Relaxed point defects in Zn5SeS4 (I-4)

Each is one defect in a periodic cell, named by the atoms that it adds and removes. Nearby atoms may have rearranged, and its site needn't be the most stable one. Unless it was free, the lattice is the bulk crystal's, which may come from another functional.

One Zn vacancy (S24Se6Zn29, net moment 1.2 μB), relaxed in r2SCAN:
59
Lattice="4.3032 4.3032 8.1675 0 0 16.3349 8.6063 -8.6063 0" pbc="T T T"
Zn 3.386 -2.488 1.34
Se 4.308 -4.302 2.72
S 2.548 -0.832 2.677
Zn 7.762 -6.789 4.002
Zn 4.226 -0.012 4.026
Zn 6.075 -3.404 4.146
Se 8.602 -8.598 5.441
S 5.142 -1.689 5.436
S 3.448 1.715 5.448
S 6.907 -5.148 5.459
Zn 3.404 -2.526 6.747
Zn 8.624 -4.299 6.807
Zn 6.824 -0.889 6.854
Zn 1.774 0.887 6.854
S 9.496 -5.992 8.177
S 7.753 -2.597 8.167
S 2.581 -0.864 8.174
S 6.004 0.851 8.17
Zn 7.729 -6.842 9.472
Zn 9.512 -1.769 9.466
Zn 4.289 0.002 9.526
Zn 11.186 -5.173 9.603
Zn 6.075 -3.411 9.583
S 6.911 -5.16 10.889
S 10.318 -3.435 10.899
S 5.157 -1.703 10.891
S 3.445 1.7 10.905
Zn 3.395 -2.539 12.182
Zn 5.235 2.551 12.175
Zn 8.614 -4.299 12.251
Zn 6.836 -0.887 12.306
Zn 1.762 0.88 12.311
S 9.475 -5.996 13.611
Se 4.305 -4.302 13.612
S 7.753 -2.598 13.615
S 2.606 -0.866 13.609
S 6.004 0.854 13.609
Zn 7.756 -6.831 14.945
Zn 9.505 -1.777 14.929
Zn 6.075 -3.406 15.038
Zn 4.288 0.041 14.998
Zn 11.168 -5.236 15.068
S 6.921 -5.149 16.339
S 10.317 -3.449 16.338
S 5.15 -1.705 16.337
Se 8.6 0.002 16.339
S 3.386 1.659 16.337
Se 0.066 0.022 16.373
Zn 5.113 2.49 17.597
Zn 8.64 -4.341 17.755
Zn 6.819 -0.892 17.756
S 9.468 -6.055 19.018
S 7.755 -2.592 19.068
S 5.983 0.856 19.053
Se 4.298 4.288 19.055
Zn 11.078 -5.232 20.42
Zn 9.51 -1.777 20.373
S 10.343 -3.453 21.793
Zn 5.203 2.542 23.099
